Relaxed point defects in ZrSi2 (Cmcm)

Each is one defect in a periodic cell, named by the atoms that it adds and removes. Nearby atoms may have rearranged, and its site needn't be the most stable one. Unless it was free, the lattice is the bulk crystal's, which may come from another functional.

Pt in place of one Zr atom (PtSi36Zr17), relaxed in r2SCAN:
54
Lattice="-5.5304 -7.434 0 0 -14.868 0 0 0 10.9996" pbc="T T T"
Si -3.558 -18.518 0.917
Si -1.806 -15.66 0.917
Zr -3.676 -13.353 0.917
Pt 0 -12.429 0.917
Si -1.973 -11.084 0.917
Si 0 -8.275 0.917
Si -3.724 -8.226 0.917
Zr -1.854 -5.919 0.917
Si 0 -3.768 0.917
Si -1.67 -14.074 2.653
Si -3.684 -11.19 2.742
Si 0 -6.715 2.742
Si -3.86 -6.64 2.653
Si -1.846 -3.756 2.742
Zr -3.682 -16.458 2.754
Zr -1.848 -9.024 2.754
Zr 0 -1.632 2.784
Si 0 -11.071 2.883
Si -3.686 -18.613 4.591
Si -1.844 -15.615 4.556
Zr -3.663 -13.331 4.561
Zr 0 -13.325 4.612
Si -1.844 -11.179 4.591
Si -3.687 -8.181 4.556
Si 0 -8.219 4.602
Zr -1.868 -5.897 4.561
Si 0 -3.759 4.586
Zr -3.675 -16.456 6.416
Si -1.842 -14.142 6.416
Si -3.694 -11.182 6.416
Si 0 -11.158 6.416
Zr -1.856 -9.022 6.416
Si -3.689 -6.708 6.416
Si 0 -6.639 6.416
Si -1.836 -3.748 6.416
Zr 0 -1.606 6.416
Si -3.686 -18.613 8.242
Zr 0 -13.325 8.221
Si -1.844 -11.179 8.242
Si 0 -8.219 8.231
Si 0 -3.759 8.247
Si -1.844 -15.615 8.277
Zr -3.663 -13.331 8.272
Si -3.687 -8.181 8.277
Zr -1.868 -5.897 8.272
Si 0 -11.071 9.95
Zr 0 -1.632 10.049
Zr -3.682 -16.458 10.079
Si -3.684 -11.19 10.09
Zr -1.848 -9.024 10.079
Si 0 -6.715 10.091
Si -1.846 -3.756 10.09
Si -1.67 -14.074 10.18
Si -3.86 -6.64 10.18

Pt in place of one Si atom (PtSi35Zr18), relaxed in r2SCAN:
54
Lattice="-5.5304 -7.434 0 0 -14.868 0 0 0 10.9996" pbc="T T T"
Si -3.693 -18.594 0.917
Si -1.809 -15.71 0.917
Zr -3.635 -13.33 0.917
Zr 0 -13.314 0.917
Si -1.837 -11.16 0.917
Si -3.721 -8.276 0.917
Si 0 -8.166 0.917
Zr -1.895 -5.896 0.917
Pt 0 -3.731 0.917
Si -1.836 -14.131 2.746
Si -3.727 -11.15 2.703
Si 0 -11.149 2.742
Si -3.695 -6.697 2.746
Si 0 -6.6 2.74
Si -1.804 -3.716 2.703
Zr -3.696 -16.434 2.753
Zr -1.834 -9 2.753
Zr 0 -1.542 2.813
Si -3.672 -18.581 4.565
Si -1.85 -15.634 4.596
Zr -3.679 -13.299 4.59
Zr 0 -13.294 4.584
Si -1.858 -11.147 4.565
Si -3.68 -8.2 4.596
Si 0 -8.178 4.571
Zr -1.852 -5.865 4.59
Si 0 -3.723 4.585
Zr -3.698 -16.429 6.416
Si -1.842 -14.081 6.416
Si 0 -11.153 6.416
Si -3.69 -11.149 6.416
Zr -1.833 -8.995 6.416
Si 0 -6.654 6.416
Si -3.689 -6.647 6.416
Si -1.841 -3.715 6.416
Zr 0 -1.567 6.416
Si -1.85 -15.634 8.236
Zr -3.679 -13.299 8.243
Zr 0 -13.294 8.249
Si -3.68 -8.2 8.236
Zr -1.852 -5.865 8.243
Si 0 -3.723 8.247
Si -3.672 -18.581 8.267
Si -1.858 -11.147 8.267
Si 0 -8.178 8.262
Zr 0 -1.542 10.02
Zr -3.696 -16.434 10.079
Si -1.836 -14.131 10.087
Si -3.727 -11.15 10.13
Si 0 -11.149 10.091
Zr -1.834 -9 10.079
Si -3.695 -6.697 10.087
Si 0 -6.6 10.093
Si -1.804 -3.716 10.13
